Relaxed structures: P4/nmm SrHCl(001) on P4/nmm CaHI(001)

1 cell of SrHCl(001) on 1 of CaHI(001), with [010] along [100]; the film is strained by −1.8% and −1.8% in the plane and +2.2% along its normal. The learned potential PET-MAD placed the film on the substrate, for up to three pairs of terminations. DFT then relaxed up to 6 Å on each side of the interface, with the rest of the substrate held and the rest of the film rigid, and the same atoms of each slab alone.

The interface (6 Ca, 6 Cl, 12 H, 6 I and 6 Sr atoms), relaxed in r2SCAN+rVV10:
36
Lattice="4.0116 0 0 0 4.0116 0 0 0 60.48" pbc="T T F"
I 2.009 4.011 7.734
Ca 0.002 2.004 9.327
H 0.002 0 10.54
H 2.004 2.005 10.54
Ca 2.006 0 11.752
I 0 2.006 13.323
I 2.006 0 16.508
Ca 0 2.006 18.08
H 0 0 19.295
H 2.006 2.006 19.295
Ca 2.006 0 20.509
I 0 2.006 22.081
I 2.006 0 25.266
Ca 0.001 2.005 26.839
H 2.007 2.003 28.046
H 0.001 4.01 28.046
Ca 2.007 4.009 29.264
I 0.002 2.002 30.79
Cl 2.018 4.009 33.457
Sr 0.013 2.003 34.566
H 2.019 2.002 35.983
H 0.012 4.008 35.984
Sr 2.018 4.008 37.416
Cl 0.012 2.002 38.464
Cl 2.018 4.007 40.547
Sr 0.012 2.002 41.613
H 2.019 2 43.051
H 0.011 4.008 43.053
Sr 2.018 4.007 44.49
Cl 0.012 2.002 45.556
Cl 2.018 4.007 47.639
Sr 0.007 2.002 48.722
H 2.015 2.002 50.149
H 0.009 4.01 50.15
Sr 2.017 4.011 51.579
Cl 0.01 2.007 52.733

The strained slab of P4/nmm SrHCl(001) alone (6 Cl, 6 H and 6 Sr atoms), relaxed in r2SCAN+rVV10:
18
Lattice="4.0116 0 0 0 4.0116 0 0 0 33.6" pbc="T T F"
Cl 2.023 4.007 7.117
Sr 0.018 2.001 8.27
H 2.022 2 9.701
H 0.017 4.005 9.702
Sr 2.024 4.005 11.131
Cl 0.017 1.998 12.214
Cl 2.022 4.003 14.296
Sr 0.017 1.998 15.363
H 2.023 1.996 16.801
H 0.015 4.005 16.803
Sr 2.022 4.003 18.24
Cl 0.017 1.998 19.306
Cl 2.022 4.003 21.388
Sr 0.011 1.999 22.472
H 2.02 1.998 23.899
H 0.013 4.006 23.9
Sr 2.021 4.007 25.328
Cl 0.015 2.004 26.483
